Relaxed point defects in MgCs2Se2 (Ibam)

Each is one defect in a periodic cell, named by the atoms that it adds and removes. Nearby atoms may have rearranged, and its site needn't be the most stable one. Unless it was free, the lattice is the bulk crystal's, which may come from another functional.

Cs in place of one Se atom (Cs21Mg10Se19, charge +3), loosely relaxed in r2SCAN+rVV10:
50
Lattice="-3.7889 7.1636 10.1137 3.7889 7.1636 -10.1137 -11.3666 7.1636 -3.3712" pbc="T T T"
Mg -7.854 13.991 -11.49
Se -6.057 13.004 -10.122
Mg -7.563 14.372 -8.382
Cs -8.675 9.345 -6.954
Se -5.119 8.645 -6.8
Se 2.49 8.63 -6.804
Cs -1.249 9.281 -6.776
Cs -4.953 12.31 -6.81
Se -8.942 12.881 -6.809
Se -6.337 15.831 -6.657
Mg -3.836 7.127 -5.122
Mg -7.634 14.297 -5.07
Cs -5.624 9.842 -3.627
Cs -8.922 18.755 -3.611
Cs 1.144 9.264 -3.455
Cs -2.555 12.157 -3.49
Cs -1.255 5.094 -3.356
Se -5.325 5.811 -3.423
Se -2.418 8.497 -3.404
Cs -10.318 12.182 -3.407
Se -6.082 13.125 -3.398
Se -9.207 15.466 -3.414
Cs -4.966 16.539 -3.389
Cs -7.966 7.621 -2.304
Mg -3.88 7.13 -1.723
Mg -7.614 14.333 -1.725
Se -5.343 8.543 -0.089
Se -9.082 13.027 -0.07
Se -6.204 15.682 -0.05
Cs -10.176 16.51 -0.076
Cs -2.724 2.111 -0.006
Se -2.546 5.726 -0.028
Cs -1.317 9.247 -0.048
Cs -5.011 12.186 -0.015
Se -1.227 12.939 -0.023
Cs -6.26 4.825 0.105
Cs -8.878 9.703 0.511
Mg -3.891 7.188 1.642
Mg -7.626 14.333 1.625
Cs -1.283 5.092 3.316
Se -2.47 8.627 3.276
Cs -10.189 12.285 3.317
Se -6.33 12.842 3.313
Se -13.697 12.991 3.348
Se -5.152 5.78 3.417
Cs -6.415 9.254 3.451
Cs -2.849 12.131 3.48
Mg -3.757 7.248 5
Se -5.044 8.689 6.802
Mg -3.979 6.94 8.161

Cs in place of one Se atom (Cs21Mg10Se19, charge -1), relaxed in r2SCAN+rVV10:
50
Lattice="-3.7889 7.1636 10.1137 3.7889 7.1636 -10.1137 -11.3666 7.1636 -3.3712" pbc="T T T"
Mg -7.558 14.793 -11.803
Cs 1.042 9.176 -10.118
Se -6.224 12.975 -10.049
Mg -7.673 14.291 -8.371
Se -5.118 8.564 -6.674
Cs -1.319 9.276 -6.732
Cs -5.01 12.257 -6.699
Se -8.903 12.787 -6.651
Se -6.327 15.758 -6.665
Se 2.089 8.425 -6.525
Mg -3.797 6.999 -5.058
Mg -7.659 14.298 -4.997
Cs -1.043 4.784 -3.39
Se -5.44 5.873 -3.405
Se -2.188 8.204 -3.381
Cs -8.151 8.487 -3.358
Cs -5.063 9.914 -3.397
Cs -5.128 16.593 -3.361
Cs -9.326 19.189 -3.387
Cs 1.19 9.315 -3.293
Cs -10.289 11.979 -3.331
Cs -2.264 12.225 -3.303
Se -6.164 13.075 -3.298
Se -9.121 15.628 -3.33
Mg -3.817 6.996 -1.738
Mg -7.685 14.303 -1.643
Se -2.512 5.591 -0.057
Se -5.126 8.551 -0.106
Cs -6.488 4.997 -0.042
Cs -1.309 9.268 -0.037
Cs -4.978 12.244 0.03
Se -9.05 12.89 0.035
Se -1.382 13.018 -0.012
Se -6.336 15.731 0.031
Cs -10.126 16.505 -0.03
Cs -8.721 9.303 0.29
Mg -3.823 7.076 1.605
Mg -7.646 14.263 1.711
Cs -12.44 16.414 3.045
Se -2.441 8.51 3.247
Cs -1.281 4.825 3.307
Se -5.211 5.71 3.281
Cs -6.369 9.263 3.297
Cs -2.516 12.168 3.291
Se -6.26 12.804 3.343
Se -13.832 12.966 3.288
Cs -10.315 12.191 3.37
Mg -3.843 7.161 4.969
Se -5.484 8.449 6.512
Mg -3.725 7.698 8.428

Cs in place of one Se atom (Cs21Mg10Se19, charge -3), relaxed in r2SCAN+rVV10:
50
Lattice="-3.7889 7.1636 10.1137 3.7889 7.1636 -10.1137 -11.3666 7.1636 -3.3712" pbc="T T T"
Mg -7.56 14.936 -11.884
Cs 0.987 9.237 -10.149
Se -6.188 13.01 -10.114
Mg -7.64 14.348 -8.435
Cs -8.625 9.346 -7.036
Cs -1.311 9.339 -6.735
Cs -5.008 12.266 -6.743
Se -8.893 12.856 -6.729
Se -6.297 15.762 -6.688
Se -5.131 8.539 -6.62
Se 2.068 8.485 -6.533
Mg -3.674 7.063 -5.037
Mg -7.657 14.307 -5.019
Se -5.034 5.666 -3.397
Cs -7.977 7.591 -3.405
Se -2.22 8.411 -3.357
Cs -5.4 9.937 -3.367
Cs -10.072 11.696 -3.362
Cs -5.158 16.555 -3.362
Cs -9.875 18.952 -3.4
Cs -1.048 4.825 -3.326
Cs 1.214 9.339 -3.292
Cs -2.368 12.263 -3.301
Se -6.071 13.188 -3.322
Se -9.164 15.543 -3.332
Mg -3.692 7.02 -1.715
Mg -7.693 14.283 -1.648
Cs -6.464 5.002 -0.137
Se -5.136 8.486 -0.122
Cs -12.572 12.048 -0.066
Se -2.383 5.646 -0.001
Cs -1.38 9.257 -0.007
Cs -5.115 12.181 0.02
Se -1.677 13.019 0.008
Se -6.376 15.757 0.041
Cs -10.114 16.509 -0.011
Se -9.045 12.922 0.085
Cs -8.679 9.366 0.239
Mg -3.816 7.057 1.62
Mg -7.636 14.282 1.747
Se -5.213 5.723 3.297
Se -2.48 8.553 3.263
Cs -6.331 9.344 3.268
Cs -2.523 12.219 3.323
Se -6.138 12.9 3.341
Se -13.801 13.002 3.319
Cs -10.279 12.177 3.483
Mg -3.846 7.183 5.008
Se -5.534 8.486 6.478
Mg -3.715 7.874 8.464

Cs in place of one Se atom (Cs21Mg10Se19, charge +2, atomic moments summing to 0.2 μB), relaxed in r2SCAN+rVV10:
50
Lattice="-3.7889 7.1636 10.1137 3.7889 7.1636 -10.1137 -11.3666 7.1636 -3.3712" pbc="T T T"
Mg -7.751 14.269 -11.781
Se -6.108 13.057 -10.246
Mg -7.589 14.36 -8.48
Se -8.917 12.864 -6.854
Se 2.42 8.635 -6.813
Cs -8.726 9.318 -6.845
Cs -1.247 9.298 -6.778
Cs -4.977 12.3 -6.847
Se -5.14 8.604 -6.745
Se -6.315 15.783 -6.724
Mg -3.776 7.101 -5.107
Mg -7.651 14.286 -5.107
Cs -5.496 9.857 -3.563
Cs 1.178 9.281 -3.468
Cs -9.241 18.763 -3.526
Cs -1.185 5.039 -3.399
Se -5.157 5.697 -3.414
Se -2.343 8.474 -3.397
Cs -10.289 12.076 -3.403
Cs -2.49 12.228 -3.405
Se -6.138 13.099 -3.405
Se -9.226 15.444 -3.434
Cs -5.005 16.473 -3.415
Cs -7.815 7.523 -2.426
Mg -3.799 7.093 -1.715
Mg -7.663 14.32 -1.725
Se -5.277 8.529 -0.096
Se -6.285 15.717 -0.054
Cs -2.766 2.138 -0.029
Se -2.486 5.733 0.016
Cs -1.337 9.255 -0.015
Cs -5.054 12.193 -0.022
Se -1.43 12.916 -0.025
Se -9.092 13.007 -0.03
Cs -10.198 16.512 -0.024
Cs -6.264 4.866 0.087
Cs -8.904 9.621 0.364
Mg -7.637 14.327 1.649
Mg -3.864 7.176 1.675
Se -2.485 8.623 3.334
Se -6.258 12.88 3.295
Cs -1.29 5.087 3.391
Se -5.172 5.79 3.424
Cs -6.404 9.299 3.421
Cs -10.225 12.247 3.385
Cs -2.712 12.194 3.361
Se -13.776 13.011 3.44
Mg -3.792 7.244 5.071
Se -5.137 8.648 6.805
Mg -3.869 7.175 8.429

Mg in place of one Se atom (Cs20Mg11Se19, charge +2), relaxed in r2SCAN+rVV10:
50
Lattice="-3.7889 7.1636 10.1137 3.7889 7.1636 -10.1137 -11.3666 7.1636 -3.3712" pbc="T T T"
Mg -7.849 13.95 -11.525
Se -6.081 12.969 -10.131
Mg -7.539 14.363 -8.417
Cs -8.633 9.37 -6.919
Se 2.479 8.598 -6.832
Cs -4.967 12.204 -6.8
Se -8.958 12.957 -6.795
Se -6.173 15.749 -6.756
Se -5.129 8.603 -6.75
Cs -1.232 9.312 -6.744
Mg -3.795 7.158 -5.062
Mg -7.553 14.34 -5.096
Cs -2.731 12.085 -3.504
Se -5.197 5.791 -3.362
Se -2.408 8.552 -3.357
Cs 1.195 9.327 -3.407
Cs -6.157 9.385 -3.361
Cs -10.252 12.52 -3.414
Se -6.191 12.94 -3.414
Se -8.943 15.737 -3.418
Cs -4.979 16.496 -3.394
Cs -8.677 19.201 -3.368
Cs -1.261 5.076 -3.336
Mg -10.186 8.721 -3.349
Mg -3.802 7.153 -1.662
Mg -7.558 14.335 -1.72
Se -8.951 12.93 -0.054
Cs -10.093 16.488 -0.059
Cs -2.766 2.13 -0.002
Cs -6.302 5.015 0.042
Se -2.447 5.719 0.02
Se -5.137 8.584 0.035
Cs -1.217 9.281 -0.008
Cs -12.522 12.207 0
Cs -5.041 12.184 -0.007
Se -1.372 12.908 -0.013
Se -6.22 15.743 -0.025
Cs -8.648 9.373 0.185
Mg -3.777 7.164 1.708
Mg -7.592 14.334 1.662
Se -5.125 5.78 3.445
Se -2.347 8.566 3.36
Cs -6.351 9.284 3.437
Cs -10.085 12.183 3.35
Se -6.249 12.898 3.359
Se -13.636 12.958 3.39
Cs -2.802 12.08 3.503
Mg -3.703 7.195 5.042
Se -5.03 8.634 6.829
Mg -4.023 6.802 8.156

Mg in place of one Se atom (Cs20Mg11Se19, charge +4), loosely relaxed in r2SCAN+rVV10:
50
Lattice="-3.7889 7.1636 10.1137 3.7889 7.1636 -10.1137 -11.3666 7.1636 -3.3712" pbc="T T T"
Mg -7.709 14.138 -11.731
Se -6.105 13.118 -10.173
Mg -7.293 14.262 -8.285
Se 2.557 9.098 -7.648
Cs -8.666 9.359 -6.798
Cs -1.257 9.517 -6.802
Se -8.83 12.959 -6.836
Se -6.152 15.877 -6.767
Se -5.145 8.549 -6.737
Cs -4.957 12.103 -6.728
Mg -3.657 7.132 -5.16
Mg -7.464 14.397 -5.081
Cs -1.044 5.189 -3.505
Se -5.057 5.703 -3.484
Cs 1.248 9.354 -3.453
Cs -9.872 12.127 -3.497
Se -9.075 15.582 -3.496
Se -2.334 8.487 -3.372
Cs -6.093 9.306 -3.428
Se -6.058 13.027 -3.365
Cs -2.579 11.963 -3.316
Cs -4.769 16.521 -3.282
Cs -8.572 19.015 -3.349
Se -0.927 2.071 -1.893
Mg -3.724 7.004 -1.766
Mg -7.598 14.401 -1.759
Cs -5.49 11.697 -0.101
Se -8.85 12.888 -0.067
Se -6.594 16.067 -0.112
Cs -10.167 16.581 -0.079
Cs -6.391 5.139 -0.002
Se -5.06 8.366 -0.039
Cs -1.204 9.041 -0.006
Cs -8.701 9.331 0.026
Se -0.916 12.518 0.045
Se -2.393 5.533 0.113
Cs -12.251 12.465 0.108
Cs -3.58 14.684 0.202
Mg -1.598 3.159 0.265
Mg -7.588 14.424 1.604
Mg -3.822 7.071 1.759
Se -5.967 13.096 3.16
Se -2.451 8.57 3.396
Cs -6.331 9.426 3.37
Cs -2.526 12.055 3.376
Cs -10.089 12.266 3.363
Se -13.724 13.057 3.429
Se -5.315 5.89 3.517
Mg -3.58 6.959 4.91
Mg -3.864 6.931 8.453

Mg in place of one Se atom (Cs20Mg11Se19, charge -2, atomic moments summing to 0.3 μB), relaxed in r2SCAN+rVV10:
50
Lattice="-3.7889 7.1636 10.1137 3.7889 7.1636 -10.1137 -11.3666 7.1636 -3.3712" pbc="T T T"
Mg -7.568 14.498 -11.66
Se -6.33 12.835 -9.924
Mg -7.667 14.31 -8.303
Cs -8.67 9.33 -6.971
Se -5.07 8.582 -6.726
Cs -1.262 9.341 -6.703
Cs -5.03 12.208 -6.653
Se -6.259 15.798 -6.691
Se -8.946 12.919 -6.558
Se 2.094 8.358 -6.515
Mg -3.744 7.1 -5.055
Mg -7.551 14.387 -4.96
Se -5.222 5.787 -3.42
Se -2.33 8.453 -3.365
Mg -9.917 8.988 -3.396
Cs -6.156 9.502 -3.399
Cs -2.524 12.097 -3.375
Cs -8.942 19.553 -3.374
Cs -1.123 4.782 -3.299
Cs -10.322 12.605 -3.29
Se -6.068 13.086 -3.294
Se -8.86 15.878 -3.278
Cs -5.026 16.574 -3.34
Cs 1.168 9.259 -3.217
Mg -3.806 7.113 -1.734
Mg -7.535 14.376 -1.621
Cs -6.514 5.035 -0.117
Se -2.534 5.632 -0.074
Se -5.095 8.608 -0.059
Cs -2.556 2.014 -0.029
Cs -1.216 9.314 -0.01
Cs -4.905 12.239 0.017
Se -1.331 12.913 -0.013
Se -8.948 12.964 0.044
Cs -10.141 16.446 -0.015
Se -6.173 15.753 0.072
Cs -8.7 9.33 0.166
Mg -3.814 7.096 1.592
Mg -7.537 14.306 1.719
Cs -1.211 4.734 3.228
Se -5.277 5.726 3.197
Se -2.394 8.446 3.262
Cs -6.398 9.285 3.273
Cs -2.53 12.092 3.405
Cs -10.317 12.288 3.387
Se -6.162 12.863 3.378
Mg -3.861 7.067 4.903
Se -2.554 5.604 6.527
Se -5.43 8.365 6.483
Mg -3.74 7.309 8.25

Mg in place of one Se atom (Cs20Mg11Se19, charge +3, atomic moments summing to 0.2 μB), loosely relaxed in r2SCAN+rVV10:
50
Lattice="-3.7889 7.1636 10.1137 3.7889 7.1636 -10.1137 -11.3666 7.1636 -3.3712" pbc="T T T"
Mg -7.432 14.273 -11.946
Se -6.137 13.073 -10.14
Mg -7.29 14.234 -8.275
Se 2.548 9.1 -7.756
Cs -1.241 9.525 -6.807
Se -8.845 12.967 -6.808
Se -6.161 15.868 -6.76
Se -5.159 8.533 -6.731
Cs -8.693 9.357 -6.75
Cs -4.936 12.086 -6.676
Mg -3.649 7.135 -5.155
Mg -7.476 14.394 -5.063
Cs -1.021 5.173 -3.552
Se -5.021 5.684 -3.481
Cs -9.877 12.086 -3.462
Se -9.077 15.585 -3.475
Se -2.331 8.505 -3.38
Cs -6.163 9.241 -3.412
Cs 1.248 9.383 -3.418
Se -6.085 13 -3.35
Cs -4.823 16.502 -3.274
Cs -8.588 19.066 -3.347
Cs -2.495 12.073 -3.22
Mg -3.687 6.995 -1.763
Mg -7.613 14.388 -1.743
Cs -5.501 11.665 -0.105
Se -6.606 16.053 -0.095
Cs -10.191 16.57 -0.066
Cs -6.401 5.138 -0.007
Se -5.046 8.345 -0.035
Cs -1.202 9.067 0.009
Cs -8.713 9.291 -0.026
Se -0.939 12.52 0.035
Se -8.872 12.875 -0.046
Mg -1.605 3.094 0.108
Se -2.359 5.526 0.09
Cs -12.31 12.417 0.117
Cs -3.584 14.616 0.253
Mg -7.595 14.409 1.613
Mg -3.796 7.064 1.767
Se -5.957 13.103 3.16
Cs -2.409 12.146 3.308
Se -2.472 8.602 3.413
Cs -6.328 9.437 3.39
Cs -10.121 12.266 3.381
Se -13.74 13.078 3.443
Se -5.293 5.892 3.521
Mg -3.611 7.014 4.968
Se -5.057 9.119 7.989
Mg -3.658 7.103 8.644

Mg in place of one Se atom (Cs20Mg11Se19, charge -3, atomic moments summing to 0.1 μB), relaxed in r2SCAN+rVV10:
50
Lattice="-3.7889 7.1636 10.1137 3.7889 7.1636 -10.1137 -11.3666 7.1636 -3.3712" pbc="T T T"
Mg -7.569 14.477 -11.768
Se -6.329 12.822 -9.94
Mg -7.657 14.321 -8.336
Cs -8.687 9.337 -6.939
Se -5.054 8.592 -6.723
Cs -1.25 9.345 -6.693
Cs -5.048 12.211 -6.653
Se -6.245 15.816 -6.713
Se -8.923 12.949 -6.566
Se 2.084 8.345 -6.535
Mg -3.738 7.103 -5.049
Mg -7.531 14.417 -4.965
Se -5.223 5.79 -3.432
Se -2.305 8.419 -3.353
Mg -9.896 9.094 -3.405
Cs -6.123 9.572 -3.398
Cs -2.527 12.065 -3.363
Cs -8.931 19.624 -3.37
Cs -1.096 4.753 -3.272
Cs -10.371 12.733 -3.299
Se -6.023 13.147 -3.301
Se -8.791 15.944 -3.275
Cs -5.004 16.602 -3.333
Cs 1.176 9.25 -3.206
Mg -3.822 7.106 -1.735
Mg -7.516 14.396 -1.621
Cs -12.56 11.878 -0.166
Cs -6.523 5.02 -0.13
Se -2.604 5.585 -0.074
Se -5.113 8.586 -0.053
Cs -2.526 1.975 -0.037
Cs -1.202 9.248 0.002
Cs -4.965 12.205 0.011
Se -1.417 12.765 -0.005
Se -8.944 12.993 0.047
Cs -10.164 16.445 -0.026
Cs -8.712 9.336 0.123
Se -6.149 15.754 0.086
Mg -3.837 7.076 1.6
Mg -7.527 14.313 1.724
Se -5.302 5.719 3.211
Se -2.412 8.423 3.269
Cs -6.393 9.284 3.267
Cs -2.523 12.075 3.405
Cs -10.326 12.303 3.389
Se -6.161 12.86 3.386
Mg -3.866 7.047 4.927
Se -2.564 5.57 6.534
Se -5.444 8.338 6.491
Mg -3.738 7.288 8.347

Mg in place of one Cs atom (Cs19Mg11Se20, charge +1), relaxed in r2SCAN+rVV10:
50
Lattice="-3.7889 7.1636 10.1137 3.7889 7.1636 -10.1137 -11.3666 7.1636 -3.3712" pbc="T T T"
Mg -7.631 14.295 -11.74
Se -6.409 12.808 -9.961
Mg -7.701 14.348 -8.345
Cs -1.174 9.213 -6.866
Se -5.187 8.574 -6.667
Se 2.392 8.579 -6.689
Cs -4.857 12.175 -6.708
Cs -8.851 9.438 -6.585
Se -6.297 15.639 -6.65
Se -9.43 13.055 -6.468
Mg -3.751 7.188 -5.036
Mg -7.648 14.248 -4.979
Mg -10.792 13.71 -4.335
Cs -1.444 4.732 -3.608
Cs 1.216 9.542 -3.484
Se -2.252 8.563 -3.416
Cs -2.569 12.163 -3.398
Se -6.214 12.915 -3.368
Se -5.031 5.714 -3.277
Se -9.98 8.476 -3.285
Cs -6.41 9.297 -3.301
Se -9.298 15.517 -3.347
Cs -4.942 16.356 -3.302
Cs -8.749 19.291 -3.308
Mg -3.591 7.201 -1.735
Mg -7.714 14.155 -1.663
Se -1.787 6.027 -0.135
Cs -12.387 12.184 -0.05
Se -6.369 15.776 -0.093
Cs -2.369 2.366 0.004
Cs -6.468 5.09 0.006
Se -4.998 8.484 -0.008
Cs -8.848 9.285 -0.005
Cs -5.075 12.195 0.007
Se -1.554 13.104 0.018
Cs -1.365 9.695 0.079
Se -8.935 12.819 0.108
Cs -10.218 16.368 0.104
Mg -3.577 7.199 1.688
Mg -7.626 14.358 1.696
Se -4.918 5.651 3.251
Cs -6.36 9.217 3.306
Se -6.254 12.91 3.338
Se -2.381 8.635 3.417
Cs -2.684 12.234 3.402
Se -13.662 13.001 3.432
Cs -10.098 12.154 3.46
Mg -3.688 7.11 5.045
Se -5.186 8.431 6.694
Mg -3.781 7.15 8.463
